Relaxed surfaces of Sr2LaBiO6 (P21/c)

Miller indices refer to the conventional cell with roughly a = 6.1 Å, b = 6.2 Å, c = 10.6 Å, beta = 124.7°. A slab's termination, or an adsorbate's site, needn't be the most stable one. Unless it was free, the lattice is the bulk crystal's, which may come from another functional.

A (11-1) slab (6 Bi, 6 La, 36 O and 12 Sr atoms), relaxed in r2SCAN+rVV10 with the first 20 atoms held:
60
Lattice="8.5509 0 0 0.0297 8.5795 0 0 0 27.2989" pbc="T T F"
O 6.603 8.196 12.107
O 3.776 6.151 12.341
O 0.485 6.422 12.355
O 2.313 3.49 12.51
La 0.03 4.146 12.772
Bi 4.305 4.146 12.772
Bi 0.045 8.436 12.772
La 4.32 8.436 12.772
O 6.298 4.802 13.033
O 8.125 1.87 13.188
O 4.834 2.141 13.202
O 2.007 0.095 13.436
Sr 2.194 6.381 14.639
Sr 2.155 2.211 14.762
O 3.865 4.495 14.798
O 8.067 7.938 14.761
O 4.775 7.943 15.032
Sr 6.455 1.647 15.068
O 0.573 4.499 15.07
Sr 6.446 6.057 15.192
O 6.639 4.287 7.917
O 4.004 1.971 8.221
O 2.322 8.116 8.24
O 0.372 2.26 8.285
La 0.023 0.002 8.426
La 4.402 4.215 8.391
Bi 8.536 4.243 8.649
Bi 4.289 8.555 8.655
O 6.296 0.217 8.875
O 2.047 4.446 9.022
O 8.431 6.29 9.064
O 4.523 6.515 9.063
Sr 2.172 2.214 10.323
Sr 2.155 6.57 10.416
O 3.822 0.397 10.596
O 7.977 3.795 10.557
O 0.484 0.344 10.71
O 4.728 3.819 10.669
Sr 6.447 6.135 10.713
Sr 6.407 1.87 10.866
O 6.583 3.732 16.483
O 3.747 1.734 16.666
O 0.572 2.004 16.697
O 2.374 7.612 16.776
Bi 0.06 4.006 17.091
La 4.227 4.038 17.094
La 0.053 8.28 17.091
Bi 4.359 8.316 17.064
O 6.312 0.418 17.277
O 8.081 6.011 17.435
O 4.881 6.312 17.54
O 1.999 4.347 17.863
Sr 2.111 1.865 18.864
Sr 2.324 6.646 18.997
O 3.944 0.089 19.092
O 8.032 3.52 19.065
Sr 6.279 1.835 19.216
Sr 6.494 5.478 19.19
O 0.755 8.483 19.245
O 4.879 3.71 19.287

A (11-1) slab (6 Bi, 6 La, 36 O and 12 Sr atoms), relaxed in r2SCAN+rVV10:
60
Lattice="8.5509 0 0 0.0297 8.5795 0 0 0 28.8111" pbc="T T F"
O 7.878 3.964 7.906
O 4.859 3.903 8.13
Sr 6.432 5.813 8.253
Sr 6.475 2.185 8.357
O 6.614 8.286 9.123
O 0.271 6.496 9.592
La 0.269 4.153 9.866
O 4.144 6.197 9.869
O 2.437 3.545 10.11
Bi 4.396 4.092 10.106
La 4.268 8.41 10.133
Bi 8.465 8.364 10.234
O 8.157 1.811 10.366
O 4.89 2.023 10.498
O 6.454 4.529 10.468
O 1.911 0.006 10.782
Sr 2.319 6.248 12.013
Sr 2.149 2.194 12.143
O 7.829 7.992 12.126
O 4.053 4.473 12.172
O 4.702 7.961 12.324
Sr 6.484 1.781 12.402
O 0.54 4.507 12.416
Sr 6.396 5.942 12.462
O 6.588 3.788 13.838
O 0.415 1.964 13.919
O 3.754 1.698 14.008
O 2.353 7.594 14.139
Bi 0.045 4.002 14.406
La 4.32 4.002 14.406
La 0.059 8.292 14.406
Bi 4.335 8.292 14.406
O 6.287 0.41 14.672
O 4.886 6.306 14.804
O 8.225 6.04 14.892
O 2.052 4.216 14.973
Sr 2.244 2.062 16.349
O 8.1 3.497 16.395
Sr 2.156 6.223 16.409
O 3.938 0.043 16.487
O 4.587 3.532 16.639
O 0.811 0.012 16.686
Sr 6.491 5.81 16.668
Sr 6.321 1.756 16.799
O 6.729 7.998 18.029
O 2.186 3.475 18.343
O 3.75 5.981 18.313
O 0.483 6.193 18.445
Bi 0.204 8.22 18.577
Bi 4.244 3.912 18.705
O 6.204 4.46 18.701
La 4.402 8.174 18.678
O 4.496 1.807 18.942
La 8.371 3.851 18.945
O 8.369 1.508 19.219
O 2.056 8.297 19.688
Sr 2.165 5.819 20.454
Sr 2.208 2.191 20.558
O 3.781 4.101 20.681
O 0.762 4.04 20.905

A (11-1) slab (10 Bi, 10 La, 60 O and 20 Sr atoms), relaxed in r2SCAN+rVV10 with the first 40 atoms held:
100
Lattice="8.5509 0 0 0.0297 8.5795 0 0 0 35.8737" pbc="T T F"
Sr 2.194 6.381 14.639
Sr 2.155 2.211 14.762
O 3.865 4.495 14.798
O 8.067 7.938 14.761
O 4.775 7.943 15.032
Sr 6.455 1.647 15.068
O 0.573 4.499 15.07
Sr 6.446 6.057 15.192
O 6.603 3.763 16.395
O 3.776 1.717 16.629
O 0.485 1.988 16.642
O 2.342 7.636 16.797
Bi 0.045 4.002 17.059
La 4.32 4.002 17.059
La 0.059 8.292 17.059
Bi 4.335 8.292 17.059
O 6.298 0.368 17.32
O 8.155 6.016 17.475
O 4.864 6.287 17.489
O 2.037 4.241 17.723
Sr 2.194 1.947 18.926
O 8.067 3.505 19.048
Sr 2.185 6.357 19.05
O 3.865 0.061 19.085
O 4.775 3.51 19.32
O 0.573 0.066 19.357
Sr 6.485 5.793 19.355
Sr 6.446 1.623 19.479
O 6.633 7.909 20.682
O 3.806 5.863 20.916
O 0.515 6.134 20.93
O 2.342 3.202 21.085
La 0.059 3.858 21.346
Bi 4.335 3.858 21.346
Bi 0.074 8.148 21.346
La 4.35 8.148 21.346
O 6.327 4.514 21.608
O 8.155 1.582 21.763
O 4.864 1.854 21.777
O 2.067 8.387 22.01
O 6.632 4.284 7.923
O 4.013 1.957 8.234
O 2.311 8.117 8.244
O 0.347 2.243 8.296
La 4.388 4.206 8.374
La 0.041 8.565 8.412
Bi 8.526 4.228 8.661
Bi 4.277 8.543 8.675
O 6.287 0.175 8.906
O 2.04 4.424 9.008
O 8.432 6.278 9.064
O 4.499 6.5 9.057
Sr 2.151 2.194 10.334
Sr 2.146 6.551 10.411
O 3.81 0.375 10.618
O 4.73 3.844 10.645
O 7.982 3.796 10.576
O 0.466 0.312 10.697
Sr 6.438 6.15 10.679
Sr 6.397 1.869 10.875
O 6.586 8.186 12.132
O 3.733 6.155 12.359
O 0.509 6.419 12.382
O 2.305 3.504 12.477
Bi 4.297 4.164 12.734
La 8.553 4.159 12.811
Bi 0.037 8.421 12.751
La 4.313 8.417 12.811
O 6.272 4.856 12.993
O 8.119 1.858 13.16
O 4.858 2.167 13.152
O 1.99 0.12 13.421
Sr 2.19 6.095 23.189
Sr 2.173 1.908 23.33
O 8.109 7.631 23.317
O 3.896 4.223 23.365
Sr 6.481 1.406 23.632
O 4.821 7.691 23.621
O 0.596 4.165 23.681
Sr 6.463 5.751 23.79
O 6.588 3.449 25.083
O 3.753 1.459 25.254
O 0.59 1.71 25.29
O 2.397 7.322 25.339
Bi 4.379 8.04 25.638
Bi 0.072 3.709 25.694
La 4.222 3.761 25.673
La 0.067 7.991 25.663
O 6.332 0.147 25.847
O 8.095 5.72 26.01
O 4.901 6.033 26.109
O 2.006 4.058 26.472
Sr 2.127 1.574 27.449
Sr 2.347 6.363 27.571
O 8.033 3.233 27.662
O 3.999 8.387 27.67
Sr 6.269 1.556 27.787
Sr 6.501 5.195 27.767
O 0.78 8.187 27.814
O 4.876 3.437 27.862
